Relaxed point defects in Hg3BeSe4 (I-42m)

Each is one defect in a periodic cell, named by the atoms that it adds and removes. Nearby atoms may have rearranged, and its site needn't be the most stable one. Unless it was free, the lattice is the bulk crystal's, which may come from another functional.

One interstitial N atom (Be8Hg24NSe32, net moment 1 μB), relaxed in r2SCAN+rVV10 with the lattice free:
65
Lattice="-11.8138 -0.0375 0.0123 -0.0376 -11.9375 0.0072 17.652 -17.8566 11.5345" pbc="T T T"
Be -8.895 -2.997 0.021
Hg -5.712 -11.927 0.145
Be -2.971 -2.94 0.051
Se -7.606 -10.323 1.246
Se -1.675 -10.227 1.239
Se 1.719 -7.528 1.205
Se -1.727 -4.432 1.174
Se 1.627 -13.587 1.349
Se -4.234 -7.627 1.289
Se -7.595 -4.321 1.274
Se -4.037 -13.485 1.494
Hg 0.091 -15.279 2.6
Hg -6.009 -14.726 2.653
Hg 0.005 -8.792 2.707
Hg -5.937 -8.975 2.761
Hg 3.091 -6.014 2.938
Hg 2.941 -11.853 2.975
Hg -2.902 -5.989 2.988
Hg -2.663 -11.603 3.252
Se -4.963 -16.767 4.252
Se 1.29 -10.416 4.409
Se 1.295 -16.685 4.497
Se 4.561 -13.252 4.506
Se -4.717 -10.588 4.516
Se 4.606 -7.397 4.533
Se -1.305 -7.344 4.522
N -1.148 -12.431 4.603
Se -1.156 -14.194 4.881
Hg 8.232 -14.932 5.408
Be -0.108 -11.663 5.583
Be -0.067 -17.939 5.807
Be 5.769 -17.925 5.768
Hg 2.752 -14.823 5.79
Be 5.823 -11.896 5.779
Hg 2.839 -20.846 5.913
Hg 8.63 -20.766 5.874
Se 4.479 -16.555 6.993
Se 10.352 -16.605 6.95
Se 1.169 -13.081 7.012
Se 4.494 -22.566 7.103
Se 10.42 -22.372 7.053
Se 7.153 -13.165 7.055
Se 1.245 -19.148 7.152
Se 7.118 -19.045 7.157
Hg 11.712 -14.932 8.411
Hg 8.934 -23.87 8.629
Hg 5.84 -20.858 8.584
Hg 5.875 -14.958 8.551
Hg 2.782 -23.857 8.717
Hg 11.704 -20.76 8.696
Hg 2.967 -17.831 8.751
Hg 8.972 -17.841 8.786
Se 4.16 -25.568 10.192
Se 10.134 -25.565 10.22
Se 7.536 -22.144 10.179
Se 13.377 -16.107 10.193
Se 13.363 -22.085 10.295
Se 4.201 -19.591 10.278
Se 7.486 -16.19 10.254
Se 10.15 -19.505 10.418
Hg 5.873 -23.878 11.306
Be 8.775 -26.819 11.508
Be 14.651 -26.787 11.5
Hg 11.75 -23.849 11.52
Hg 5.861 -17.91 11.537
